Relaxed structures from a DFT study of As on C's site next to interstitial C in C (Fd-3m)

They can include metastable forms, forms that only their symmetry keeps from distorting, and reference structures, such as a clean host or a free molecule. Many lattices were held, and may come from another functional. Learned potentials proposed many of the starting structures, and made any amorphous part.

A supercell with the defect (1 As and 216 C atoms, charge -1), relaxed in r2SCAN:
217
Lattice="0 0 10.6793 0 -10.6793 0 10.6793 0 0" pbc="T T T"
C 4.141 -6.831 0.299
C 2.126 -4.397 0.349
C 4.026 -10.255 0.446
C 7.562 -10.242 0.444
C 5.818 -8.486 0.442
C 9.319 -8.496 0.446
C 7.575 -6.676 0.442
C 5.79 -4.898 0.441
C 9.367 -4.889 0.418
C 7.565 -3.112 0.44
C 4.048 -3.034 0.44
C 2.226 -1.312 0.446
C 5.807 -1.321 0.442
C 9.317 -1.31 0.446
C 0.435 -10.251 0.451
C 2.246 -8.543 0.465
C 0.423 -6.91 0.507
C 0.386 -3.009 0.453
As 2.893 -5.828 1.112
C 3.128 -9.387 1.348
C 6.689 -9.355 1.335
C 4.93 -7.604 1.32
C 8.456 -7.572 1.334
C 6.681 -5.786 1.331
C 10.281 -5.807 1.295
C 4.912 -3.977 1.335
C 8.465 -4.009 1.327
C 3.127 -2.182 1.348
C 6.684 -2.22 1.336
C 10.199 -2.174 1.338
C 1.331 -0.444 1.346
C 4.911 -0.446 1.34
C 8.438 -0.443 1.339
C 10.206 -9.387 1.353
C 1.267 -7.737 1.432
C 1.299 -3.814 1.377
C 2.227 -10.254 2.245
C 9.324 -10.251 2.234
C 5.792 -10.235 2.227
C 4.006 -8.472 2.225
C 7.566 -8.456 2.227
C 5.788 -6.675 2.218
C 9.354 -6.683 2.22
C 0.46 -4.884 2.203
C 7.572 -4.896 2.22
C 5.8 -3.103 2.221
C 9.34 -3.108 2.221
C 0.433 -1.316 2.24
C 4.016 -1.32 2.235
C 7.563 -1.336 2.225
C 0.408 -8.555 2.283
C 4.057 -4.823 2.277
C 2.221 -3.034 2.268
C 2.08 -6.83 2.36
C 4.899 -9.347 3.118
C 8.448 -9.347 3.121
C 6.675 -7.563 3.114
C 10.22 -7.584 3.132
C 4.9 -5.774 3.12
C 8.461 -5.789 3.109
C 3.115 -3.977 3.132
C 6.68 -4.005 3.113
C 10.235 -4.005 3.105
C 1.335 -2.188 3.146
C 4.898 -2.221 3.118
C 8.45 -2.226 3.115
C 3.12 -0.446 3.131
C 6.675 -0.446 3.117
C 10.223 -0.445 3.129
C 1.325 -9.389 3.154
C 3.1 -7.604 3.15
C 1.296 -5.802 3.152
C 0.44 -10.25 4.029
C 4.008 -10.235 4.011
C 7.561 -10.235 4.006
C 2.222 -8.486 4.037
C 5.785 -8.453 4.005
C 9.334 -8.458 4.016
C 0.415 -6.678 4.034
C 3.998 -6.675 4.007
C 7.567 -6.674 4.005
C 2.221 -4.898 4.01
C 5.793 -4.898 4.013
C 9.344 -4.895 4.002
C 0.445 -3.111 4.006
C 4.002 -3.103 4.019
C 7.563 -3.116 4.003
C 2.222 -1.321 4.027
C 5.786 -1.335 4.005
C 9.339 -1.338 4.006
C 3.115 -9.355 4.908
C 6.675 -9.344 4.894
C 10.229 -9.344 4.904
C 1.328 -7.569 4.911
C 4.894 -7.563 4.895
C 8.452 -7.564 4.901
C 3.111 -5.786 4.9
C 6.679 -5.783 4.899
C 10.22 -5.785 4.91
C 1.331 -4.005 4.897
C 4.893 -4.005 4.9
C 8.452 -4.003 4.891
C 3.116 -2.22 4.904
C 6.673 -2.226 4.893
C 10.229 -2.224 4.891
C 1.331 -0.443 4.904
C 4.897 -0.447 4.895
C 8.451 -0.445 4.895
C 2.225 -10.241 5.781
C 5.787 -10.235 5.781
C 9.341 -10.231 5.785
C 0.443 -8.455 5.794
C 4.007 -8.456 5.786
C 7.565 -8.453 5.784
C 2.222 -6.676 5.794
C 5.785 -6.674 5.786
C 9.341 -6.671 5.797
C 0.44 -4.893 5.791
C 4 -4.896 5.792
C 7.566 -4.894 5.786
C 2.221 -3.112 5.785
C 5.784 -3.116 5.783
C 9.339 -3.112 5.778
C 0.442 -1.325 5.772
C 4.006 -1.336 5.782
C 7.562 -1.335 5.781
C 1.327 -2.195 6.647
C 1.336 -9.361 6.661
C 4.901 -9.347 6.667
C 8.455 -9.341 6.674
C 3.114 -7.573 6.676
C 6.682 -7.564 6.671
C 10.237 -7.559 6.69
C 1.332 -5.783 6.687
C 4.89 -5.789 6.681
C 8.458 -5.778 6.678
C 3.107 -4.009 6.685
C 6.671 -4.003 6.672
C 10.231 -3.988 6.666
C 4.896 -2.226 6.67
C 8.449 -2.222 6.669
C 3.119 -0.443 6.658
C 6.675 -0.445 6.671
C 10.228 -0.441 6.665
C 4.015 -10.251 7.544
C 2.227 -8.496 7.537
C 0.438 -3.053 7.516
C 2.227 -1.31 7.537
C 0.441 -10.238 7.553
C 7.566 -10.231 7.56
C 5.797 -8.458 7.553
C 9.349 -8.453 7.568
C 0.462 -6.672 7.587
C 4 -6.682 7.574
C 7.577 -6.671 7.56
C 2.198 -4.89 7.586
C 5.783 -4.895 7.563
C 9.347 -4.884 7.566
C 4.001 -3.108 7.559
C 7.558 -3.112 7.558
C 5.787 -1.338 7.558
C 9.335 -1.321 7.554
C 3.133 -9.388 8.426
C 10.229 -9.362 8.449
C 6.685 -9.344 8.449
C 1.348 -7.644 8.429
C 4.913 -7.585 8.44
C 6.69 -5.785 8.44
C 1.305 -3.907 8.389
C 3.118 -2.174 8.419
C 6.671 -2.224 8.449
C 10.218 -2.191 8.438
C 1.332 -0.438 8.439
C 4.909 -0.445 8.443
C 8.446 -0.441 8.448
C 8.47 -7.559 8.457
C 3.077 -5.809 8.499
C 10.252 -5.749 8.473
C 4.885 -4.005 8.455
C 8.446 -3.987 8.451
C 2.232 -10.251 9.333
C 5.809 -10.25 9.338
C 9.333 -10.238 9.34
C 4.065 -8.555 9.306
C 0.438 -8.502 9.337
C 7.575 -8.455 9.341
C 2.29 -6.912 9.322
C 5.815 -6.678 9.314
C 7.571 -4.892 9.339
C 0.365 -4.685 9.268
C 5.786 -3.111 9.344
C 9.296 -3.051 9.336
C 2.233 -3.01 9.285
C 0.433 -1.307 9.331
C 4.02 -1.316 9.332
C 7.552 -1.325 9.341
C 9.367 -6.672 9.361
C 3.983 -4.885 9.358
C 1.337 -9.38 10.236
C 4.935 -9.389 10.224
C 8.442 -9.361 10.235
C 3.213 -7.738 10.166
C 6.692 -7.569 10.228
C 10.209 -7.643 10.247
C 4.933 -5.803 10.195
C 8.467 -5.783 10.231
C 1.288 -5.108 10.193
C 6.677 -4.005 10.231
C 10.167 -3.905 10.205
C 3.156 -3.815 10.199
C 1.321 -2.164 10.221
C 4.926 -2.188 10.234
C 8.426 -2.195 10.227
C 3.126 -0.444 10.23
C 6.684 -0.443 10.231
C 10.219 -0.438 10.232
C 1.542 -6.388 10.437
